Relaxed structures: P-3m1 MgO2H2(0001) on Fm-3m HfO2(111)

4 cells of MgO2H2(0001) on 3 of HfO2(111), with [2-1-10] along [1-21]; the film is strained by −1.1% and −1.1% in the plane and +0.7% along its normal. The learned potential PET-MAD placed the film on the substrate, for up to three pairs of terminations. DFT then relaxed up to 6 Å on each side of the interface, with the rest of the substrate held and the rest of the film rigid, and the same atoms of each slab alone.

The interface (32 H, 21 Hf, 16 Mg and 74 O atoms), relaxed in r2SCAN+rVV10:
143
Lattice="0 6.1702 0 -5.3435 -3.0851 0 0 0 51.84" pbc="T T F"
O -5.342 -1.029 6.589
O -3.56 2.056 6.589
O -1.779 5.141 6.589
Hf -3.565 -0.006 7.387
Hf -1.784 3.079 7.387
Hf -0.003 6.164 7.387
O -5.343 1.027 8.12
O -1.78 1.027 8.12
O -3.561 4.112 8.12
O -3.562 -0.002 9.521
O -1.781 3.083 9.521
O 0 6.168 9.521
Hf -3.568 -2.059 10.263
Hf -1.787 1.026 10.263
Hf -0.006 4.111 10.263
O -3.563 2.055 10.991
O 0 2.055 10.991
O -1.782 5.14 10.991
O -3.562 -2.057 12.458
O -1.781 1.028 12.458
O 0 4.114 12.458
Hf -1.781 -1.028 13.185
Hf -3.562 2.057 13.185
Hf 0 2.057 13.185
O -3.562 0 13.912
O 0 0 13.912
O -1.781 3.085 13.912
O -1.781 -1.028 15.367
O -3.562 2.057 15.367
O 0 2.057 15.367
Hf -3.562 0 16.094
Hf 0 0 16.094
Hf -1.781 3.085 16.094
O -3.562 -2.057 16.821
O -1.781 1.028 16.821
O 0 4.114 16.821
O -3.562 0 18.276
O 0 0 18.276
O -1.781 3.085 18.276
Hf -3.562 -2.057 19.003
Hf -1.781 1.028 19.003
Hf 0 4.114 19.003
O -1.781 -1.028 19.73
O -3.562 2.057 19.73
O 0 2.057 19.73
O -5.342 1.029 21.203
O -1.782 1.029 21.203
O -3.562 4.112 21.203
Hf -3.562 2.057 21.931
Hf 0 2.056 21.935
Hf -1.78 5.142 21.935
O -3.562 -0.003 22.673
O -0.002 0.001 22.674
O -1.778 3.086 22.674
O -1.781 -1.028 24.08
O -3.561 2.056 24.067
O 0 2.056 24.079
Hf -3.562 0.002 24.808
Hf -5.341 3.083 24.81
Hf -1.782 3.083 24.809
O -5.328 1.036 25.575
O -1.796 1.037 25.575
O -3.562 4.096 25.574
H -3.548 2.046 27.325
H -3.551 -1.412 27.366
H -1.215 0.695 27.368
H -0.556 3.785 27.367
O -3.547 -1.019 28.243
O -0.865 0.493 28.24
O -0.896 3.584 28.243
O -3.55 2.047 28.28
Mg -4.448 0.497 29.313
Mg -1.759 2.046 29.313
Mg -4.444 3.6 29.311
Mg -1.769 5.133 29.288
O -5.333 2.059 30.349
O -5.332 -1.038 30.365
O -2.669 0.499 30.35
O -2.65 3.586 30.351
H -5.331 -1.036 31.326
H -2.693 0.474 31.31
H -5.337 2.094 31.309
H -2.62 3.57 31.31
H -3.545 -1.075 31.959
H -0.904 0.52 31.959
H -3.547 2.042 31.958
H -0.848 3.609 31.959
O -3.547 -1.039 32.919
O -0.876 0.503 32.919
O -3.547 2.046 32.919
O -0.876 3.588 32.919
Mg -4.437 0.503 33.967
Mg -1.765 2.046 33.967
Mg -4.437 3.588 33.967
Mg -1.765 5.131 33.967
O -5.327 -1.041 35.013
O -2.656 0.502 35.013
O -5.327 2.044 35.013
O -2.656 3.587 35.013
H -5.327 -1.041 35.977
H -2.655 0.501 35.977
H -5.327 2.044 35.977
H -2.655 3.586 35.977
H -3.546 -1.04 36.56
H -0.874 0.502 36.56
H -3.546 2.045 36.56
H -0.874 3.587 36.56
O -3.547 -1.039 37.524
O -0.876 0.503 37.524
O -3.547 2.046 37.524
O -0.876 3.588 37.524
Mg -4.437 0.503 38.572
Mg -1.765 2.046 38.572
Mg -4.437 3.588 38.572
Mg -1.765 5.131 38.572
O -5.327 -1.041 39.618
O -2.656 0.502 39.618
O -5.327 2.044 39.618
O -2.656 3.587 39.618
H -5.327 -1.041 40.582
H -2.655 0.501 40.582
H -5.327 2.044 40.582
H -2.655 3.586 40.582
H -3.55 -1.042 41.21
H -0.878 0.501 41.21
H -3.55 2.043 41.21
H -0.878 3.586 41.21
O -3.546 -1.043 42.169
O -0.874 0.499 42.169
O -3.546 2.042 42.169
O -0.874 3.585 42.169
Mg -4.436 0.5 43.223
Mg -1.765 2.043 43.223
Mg -4.436 3.585 43.223
Mg -1.765 5.128 43.223
O -5.327 -1.044 44.254
O -2.655 0.499 44.254
O -5.327 2.041 44.254
O -2.655 3.584 44.254
H -5.319 -1.046 45.209
H -2.647 0.497 45.209
H -5.319 2.039 45.209
H -2.647 3.581 45.209

The strained slab of P-3m1 MgO2H2(0001) alone (32 H, 16 Mg and 32 O atoms), relaxed in r2SCAN+rVV10:
80
Lattice="0 6.1702 0 -5.3435 -3.0851 0 0 0 32" pbc="T T F"
H -3.543 -1.046 7.056
H -0.871 0.497 7.056
H -3.543 2.039 7.056
H -0.871 3.582 7.056
O -3.546 -1.043 8.011
O -0.874 0.5 8.011
O -3.546 2.042 8.011
O -0.874 3.585 8.011
Mg -4.436 0.5 9.051
Mg -1.765 2.042 9.051
Mg -4.436 3.585 9.051
Mg -1.765 5.127 9.051
O -5.327 -1.043 10.101
O -2.655 0.5 10.101
O -5.327 2.042 10.101
O -2.655 3.585 10.101
H -5.327 -1.043 11.061
H -2.656 0.499 11.061
H -5.327 2.042 11.061
H -2.656 3.584 11.061
H -3.548 -1.042 11.688
H -0.876 0.5 11.688
H -3.548 2.043 11.688
H -0.876 3.585 11.688
O -3.549 -1.042 12.649
O -0.878 0.501 12.649
O -3.549 2.043 12.649
O -0.878 3.586 12.649
Mg -4.439 0.501 13.696
Mg -1.767 2.043 13.696
Mg -4.439 3.586 13.696
Mg -1.767 5.128 13.696
O -5.329 -1.043 14.743
O -2.658 0.499 14.743
O -5.329 2.042 14.743
O -2.658 3.585 14.743
H -5.329 -1.044 15.707
H -2.657 0.499 15.707
H -5.329 2.041 15.707
H -2.657 3.584 15.707
H -3.548 -1.043 16.289
H -0.876 0.5 16.289
H -3.548 2.042 16.289
H -0.876 3.585 16.289
O -3.549 -1.042 17.254
O -0.878 0.501 17.254
O -3.549 2.043 17.254
O -0.878 3.586 17.254
Mg -4.439 0.501 18.301
Mg -1.767 2.043 18.301
Mg -4.439 3.586 18.301
Mg -1.767 5.128 18.301
O -5.329 -1.043 19.348
O -2.658 0.499 19.348
O -5.329 2.042 19.348
O -2.658 3.585 19.348
H -5.329 -1.044 20.312
H -2.657 0.499 20.312
H -5.329 2.041 20.312
H -2.657 3.584 20.312
H -3.552 -1.044 20.94
H -0.88 0.498 20.94
H -3.552 2.041 20.94
H -0.88 3.583 20.94
O -3.548 -1.046 21.899
O -0.876 0.497 21.899
O -3.548 2.04 21.899
O -0.876 3.582 21.899
Mg -4.438 0.498 22.953
Mg -1.767 2.04 22.953
Mg -4.438 3.583 22.953
Mg -1.767 5.126 22.953
O -5.329 -1.046 23.984
O -2.657 0.496 23.984
O -5.329 2.039 23.984
O -2.657 3.581 23.984
H -5.321 -1.049 24.939
H -2.649 0.494 24.939
H -5.321 2.037 24.939
H -2.649 3.579 24.939
